Relaxed structures from a DFT study of the step H* + Cl* → HCl(g) (at neighbouring atoms of two dimers in one row (Si-H and Ge-Cl)) on otherwise clean Si(001)-2×1

They can include metastable forms, forms that only their symmetry keeps from distorting, and reference structures, such as a clean host or a free molecule. Many lattices were held, and may come from another functional. Learned potentials proposed many of the starting structures, and made any amorphous part.

A slab (1 Cl, 1 Ge, 33 H and 111 Si atoms), relaxed in r2SCAN+rVV10 with the first 64 atoms held:
146
Lattice="15.3748 0 0 0 15.3748 0 0 0 21" pbc="T T F"
H 1.922 0.789 4.75
H 5.766 0.789 4.75
H 9.609 0.789 4.75
H 13.453 0.789 4.75
H 1.922 3.055 4.75
H 5.766 3.055 4.75
H 9.609 3.055 4.75
H 13.453 3.055 4.75
H 1.922 4.633 4.75
H 5.766 4.633 4.75
H 9.609 4.633 4.75
H 13.453 4.633 4.75
H 1.922 6.899 4.75
H 5.766 6.899 4.75
H 9.609 6.899 4.75
H 13.453 6.899 4.75
H 1.922 8.476 4.75
H 5.766 8.476 4.75
H 9.609 8.476 4.75
H 13.453 8.476 4.75
H 1.922 10.742 4.75
H 5.766 10.742 4.75
H 9.609 10.742 4.75
H 13.453 10.742 4.75
H 1.922 12.32 4.75
H 5.766 12.32 4.75
H 9.609 12.32 4.75
H 13.453 12.32 4.75
H 1.922 14.586 4.75
H 5.766 14.586 4.75
H 9.609 14.586 4.75
H 13.453 14.586 4.75
Si 1.922 1.922 5.718
Si 5.766 1.922 5.718
Si 9.609 1.922 5.718
Si 13.453 1.922 5.718
Si 1.922 5.766 5.718
Si 5.766 5.766 5.718
Si 9.609 5.766 5.718
Si 13.453 5.766 5.718
Si 1.922 9.609 5.718
Si 5.766 9.609 5.718
Si 9.609 9.609 5.718
Si 13.453 9.609 5.718
Si 1.922 13.453 5.718
Si 5.766 13.453 5.718
Si 9.609 13.453 5.718
Si 13.453 13.453 5.718
Si 0 1.922 7.077
Si 3.844 1.922 7.077
Si 7.687 1.922 7.077
Si 11.531 1.922 7.077
Si 0 5.766 7.077
Si 3.844 5.766 7.077
Si 7.687 5.766 7.077
Si 11.531 5.766 7.077
Si 0 9.609 7.077
Si 3.844 9.609 7.077
Si 7.687 9.609 7.077
Si 11.531 9.609 7.077
Si 0 13.453 7.077
Si 3.844 13.453 7.077
Si 7.687 13.453 7.077
Si 11.531 13.453 7.077
Si 3.901 0.003 8.427
Si 7.673 0.002 8.436
Si 11.585 0 8.438
Si 15.351 0.001 8.439
Si 3.862 3.843 8.432
Si 7.624 3.846 8.43
Si 11.546 3.843 8.431
Si 15.32 3.841 8.421
Si 3.898 7.686 8.425
Si 7.658 7.689 8.428
Si 11.579 7.69 8.436
Si 15.354 7.69 8.433
Si 3.866 11.533 8.432
Si 7.653 11.52 8.449
Si 11.562 11.526 8.437
Si 15.324 11.534 8.425
Si 1.95 -0.001 9.689
Si 1.893 3.842 9.685
Si 9.58 3.829 9.691
Si 1.947 7.689 9.688
Si 9.618 7.687 9.693
Si 1.898 11.536 9.688
Si 9.618 11.499 9.727
Si 9.634 15.357 9.708
Si 5.787 0.01 9.878
Si 5.736 3.845 9.888
Si 13.436 3.831 9.866
Si 5.777 7.686 9.879
Si 13.472 7.703 9.884
Si 5.746 11.537 9.883
Si 13.447 11.55 9.879
Si 13.472 15.37 9.899
Si 1.92 1.923 11.012
Si 9.597 1.914 11.035
Si 1.921 5.765 11.007
Si 9.548 5.762 10.994
Si 1.923 9.612 11.011
Si 9.652 13.432 11.022
Si 1.922 13.455 11.019
Si 9.601 9.56 11.08
Si 13.497 5.758 11.249
Si 5.762 1.925 11.298
Si 13.455 1.929 11.296
Si 5.756 5.766 11.291
Si 5.74 9.613 11.278
Si 13.476 9.631 11.283
Si 5.752 13.466 11.278
Si 13.432 13.455 11.315
Si 3.734 1.819 12.549
Si 0.108 2.03 12.548
Si 0.116 5.655 12.548
Si 7.782 5.701 12.537
Si 11.463 5.777 12.458
Si 3.731 5.874 12.543
Si 3.73 9.51 12.546
Si 7.749 9.614 12.525
Si 0.115 9.732 12.547
Si 0.099 13.347 12.546
Si 7.792 13.449 12.489
Si 11.429 1.839 12.558
Si 7.779 2.052 12.57
Si 11.493 9.804 12.588
Si 11.403 13.446 12.569
Si 3.739 13.568 12.552
Si 8.71 0.051 13.287
Si 2.848 3.846 13.281
Si 10.462 3.835 13.282
Si 0.983 7.695 13.275
Si 10.669 7.778 13.3
Si 2.859 11.541 13.288
Si 0.987 15.373 13.281
Si 8.32 7.674 13.697
Ge 8.538 11.536 13.751
Si 10.925 15.355 13.93
Si 3.212 0.006 14.008
Si 0.624 3.842 14.013
Si 8.252 3.885 14.005
Si 3.205 7.691 13.996
Si 0.632 11.541 14.01
Si 11 11.606 14.026
H 8.013 7.664 15.154
Cl 7.491 11.551 15.687

A slab (1 Cl, 1 Ge, 33 H and 111 Si atoms), relaxed in rev-vdW-DF2 with the first 64 atoms held:
146
Lattice="15.3748 0 0 0 15.3748 0 0 0 21" pbc="T T F"
H 1.922 0.789 4.75
H 5.766 0.789 4.75
H 9.609 0.789 4.75
H 13.453 0.789 4.75
H 1.922 3.055 4.75
H 5.766 3.055 4.75
H 9.609 3.055 4.75
H 13.453 3.055 4.75
H 1.922 4.633 4.75
H 5.766 4.633 4.75
H 9.609 4.633 4.75
H 13.453 4.633 4.75
H 1.922 6.899 4.75
H 5.766 6.899 4.75
H 9.609 6.899 4.75
H 13.453 6.899 4.75
H 1.922 8.476 4.75
H 5.766 8.476 4.75
H 9.609 8.476 4.75
H 13.453 8.476 4.75
H 1.922 10.742 4.75
H 5.766 10.742 4.75
H 9.609 10.742 4.75
H 13.453 10.742 4.75
H 1.922 12.32 4.75
H 5.766 12.32 4.75
H 9.609 12.32 4.75
H 13.453 12.32 4.75
H 1.922 14.586 4.75
H 5.766 14.586 4.75
H 9.609 14.586 4.75
H 13.453 14.586 4.75
Si 1.922 1.922 5.718
Si 5.766 1.922 5.718
Si 9.609 1.922 5.718
Si 13.453 1.922 5.718
Si 1.922 5.766 5.718
Si 5.766 5.766 5.718
Si 9.609 5.766 5.718
Si 13.453 5.766 5.718
Si 1.922 9.609 5.718
Si 5.766 9.609 5.718
Si 9.609 9.609 5.718
Si 13.453 9.609 5.718
Si 1.922 13.453 5.718
Si 5.766 13.453 5.718
Si 9.609 13.453 5.718
Si 13.453 13.453 5.718
Si 0 1.922 7.077
Si 3.844 1.922 7.077
Si 7.687 1.922 7.077
Si 11.531 1.922 7.077
Si 0 5.766 7.077
Si 3.844 5.766 7.077
Si 7.687 5.766 7.077
Si 11.531 5.766 7.077
Si 0 9.609 7.077
Si 3.844 9.609 7.077
Si 7.687 9.609 7.077
Si 11.531 9.609 7.077
Si 0 13.453 7.077
Si 3.844 13.453 7.077
Si 7.687 13.453 7.077
Si 11.531 13.453 7.077
Si 3.901 0.003 8.439
Si 7.674 0.002 8.448
Si 3.862 3.843 8.443
Si 7.624 3.846 8.443
Si 11.545 3.843 8.442
Si 15.321 3.841 8.433
Si 3.898 7.686 8.438
Si 7.66 7.689 8.441
Si 11.579 7.69 8.447
Si 15.354 7.69 8.444
Si 3.866 11.532 8.444
Si 11.562 11.526 8.447
Si 15.324 11.534 8.437
Si 11.585 0 8.451
Si 15.351 0 8.451
Si 7.651 11.52 8.46
Si 1.948 -0.001 9.713
Si 1.895 3.842 9.711
Si 9.581 3.827 9.715
Si 1.946 7.689 9.713
Si 9.62 7.688 9.72
Si 1.899 11.536 9.713
Si 9.617 11.502 9.747
Si 9.634 15.356 9.734
Si 5.787 0.011 9.896
Si 5.736 3.845 9.907
Si 13.434 3.829 9.883
Si 5.779 7.686 9.899
Si 13.471 7.703 9.902
Si 5.746 11.538 9.901
Si 13.446 11.551 9.898
Si 13.472 15.368 9.919
Si 1.92 1.922 11.048
Si 1.921 5.764 11.044
Si 9.547 5.761 11.031
Si 1.922 9.612 11.047
Si 9.598 1.913 11.071
Si 9.599 9.565 11.112
Si 9.655 13.432 11.06
Si 1.922 13.455 11.056
Si 5.763 1.925 11.324
Si 13.455 1.928 11.321
Si 5.757 5.766 11.319
Si 13.5 5.756 11.271
Si 5.737 9.614 11.303
Si 13.472 9.631 11.308
Si 5.75 13.467 11.303
Si 13.428 13.455 11.345
Si 11.471 5.773 12.499
Si 7.786 13.451 12.529
Si 3.74 1.808 12.592
Si 11.436 1.826 12.602
Si 0.101 2.039 12.591
Si 7.773 2.063 12.614
Si 0.11 5.644 12.592
Si 7.778 5.688 12.582
Si 3.737 5.883 12.587
Si 3.734 9.5 12.59
Si 7.743 9.619 12.566
Si 0.106 9.741 12.59
Si 11.492 9.825 12.625
Si 0.093 13.337 12.587
Si 11.406 13.444 12.619
Si 3.744 13.577 12.596
Si 8.719 0.057 13.331
Si 2.848 3.846 13.326
Si 10.456 3.827 13.332
Si 0.981 7.694 13.318
Si 10.671 7.782 13.346
Si 2.857 11.541 13.334
Si 0.988 15.372 13.325
Si 8.31 7.67 13.742
Ge 8.548 11.541 13.81
Si 10.95 15.35 14.019
Si 3.229 0.006 14.096
Si 0.607 3.84 14.1
Si 8.229 3.884 14.096
Si 3.221 7.69 14.085
Si 0.613 11.541 14.097
Si 11.034 11.614 14.127
H 8.004 7.662 15.213
Cl 7.448 11.561 15.744

A slab (1 Cl, 1 Ge, 33 H and 111 Si atoms), relaxed in PBEsol with the first 64 atoms held:
146
Lattice="15.3748 0 0 0 15.3748 0 0 0 21" pbc="T T F"
H 1.922 0.789 4.75
H 5.766 0.789 4.75
H 9.609 0.789 4.75
H 13.453 0.789 4.75
H 1.922 3.055 4.75
H 5.766 3.055 4.75
H 9.609 3.055 4.75
H 13.453 3.055 4.75
H 1.922 4.633 4.75
H 5.766 4.633 4.75
H 9.609 4.633 4.75
H 13.453 4.633 4.75
H 1.922 6.899 4.75
H 5.766 6.899 4.75
H 9.609 6.899 4.75
H 13.453 6.899 4.75
H 1.922 8.476 4.75
H 5.766 8.476 4.75
H 9.609 8.476 4.75
H 13.453 8.476 4.75
H 1.922 10.742 4.75
H 5.766 10.742 4.75
H 9.609 10.742 4.75
H 13.453 10.742 4.75
H 1.922 12.32 4.75
H 5.766 12.32 4.75
H 9.609 12.32 4.75
H 13.453 12.32 4.75
H 1.922 14.586 4.75
H 5.766 14.586 4.75
H 9.609 14.586 4.75
H 13.453 14.586 4.75
Si 1.922 1.922 5.718
Si 5.766 1.922 5.718
Si 9.609 1.922 5.718
Si 13.453 1.922 5.718
Si 1.922 5.766 5.718
Si 5.766 5.766 5.718
Si 9.609 5.766 5.718
Si 13.453 5.766 5.718
Si 1.922 9.609 5.718
Si 5.766 9.609 5.718
Si 9.609 9.609 5.718
Si 13.453 9.609 5.718
Si 1.922 13.453 5.718
Si 5.766 13.453 5.718
Si 9.609 13.453 5.718
Si 13.453 13.453 5.718
Si 0 1.922 7.077
Si 3.844 1.922 7.077
Si 7.687 1.922 7.077
Si 11.531 1.922 7.077
Si 0 5.766 7.077
Si 3.844 5.766 7.077
Si 7.687 5.766 7.077
Si 11.531 5.766 7.077
Si 0 9.609 7.077
Si 3.844 9.609 7.077
Si 7.687 9.609 7.077
Si 11.531 9.609 7.077
Si 0 13.453 7.077
Si 3.844 13.453 7.077
Si 7.687 13.453 7.077
Si 11.531 13.453 7.077
Si 3.907 0.003 8.427
Si 7.675 0.002 8.436
Si 11.589 0 8.439
Si 15.351 0 8.438
Si 3.862 3.843 8.43
Si 7.618 3.846 8.43
Si 11.544 3.842 8.429
Si 15.317 3.84 8.419
Si 3.904 7.686 8.426
Si 7.658 7.689 8.427
Si 11.583 7.69 8.437
Si 15.354 7.69 8.432
Si 3.867 11.532 8.431
Si 7.65 11.52 8.449
Si 11.563 11.526 8.434
Si 15.319 11.535 8.423
Si 1.951 -0.001 9.687
Si 1.892 3.841 9.684
Si 9.576 3.825 9.69
Si 1.949 7.689 9.687
Si 9.617 7.683 9.694
Si 1.897 11.536 9.686
Si 9.618 11.492 9.724
Si 9.635 15.35 9.712
Si 5.791 0.01 9.877
Si 5.732 3.846 9.888
Si 13.433 3.829 9.86
Si 5.783 7.687 9.881
Si 13.475 7.705 9.884
Si 5.744 11.537 9.881
Si 13.445 11.552 9.877
Si 13.475 15.369 9.899
Si 1.92 1.922 11.015
Si 9.596 1.91 11.038
Si 1.922 5.764 11.009
Si 9.552 5.758 10.997
Si 1.922 9.612 11.013
Si 9.653 13.424 11.028
Si 1.922 13.455 11.02
Si 9.603 9.556 11.086
Si 13.509 5.756 11.236
Si 5.763 1.925 11.293
Si 13.457 1.93 11.287
Si 5.757 5.766 11.289
Si 5.738 9.615 11.275
Si 13.476 9.635 11.277
Si 5.749 13.466 11.272
Si 13.428 13.454 11.311
Si 11.479 5.778 12.449
Si 3.738 1.801 12.546
Si 0.103 2.048 12.545
Si 0.115 5.635 12.547
Si 7.782 5.681 12.536
Si 3.734 5.892 12.54
Si 3.73 9.494 12.543
Si 7.746 9.625 12.529
Si 0.11 9.751 12.545
Si 0.095 13.329 12.538
Si 7.786 13.443 12.487
Si 3.74 13.587 12.549
Si 11.436 1.823 12.552
Si 7.774 2.075 12.57
Si 11.496 9.845 12.582
Si 11.405 13.45 12.571
Si 8.731 0.061 13.227
Si 2.836 3.846 13.233
Si 10.439 3.83 13.227
Si 0.993 7.695 13.224
Si 10.656 7.798 13.227
Si 2.844 11.543 13.24
Si 0.998 15.372 13.228
Si 8.323 7.668 13.674
Ge 8.563 11.541 13.759
Si 10.93 15.353 13.949
Si 3.207 0.007 14.032
Si 0.627 3.84 14.038
Si 8.249 3.887 14.037
Si 3.2 7.691 14.019
Si 0.632 11.544 14.034
Si 11.018 11.625 14.061
H 8.065 7.657 15.156
Cl 7.547 11.554 15.71
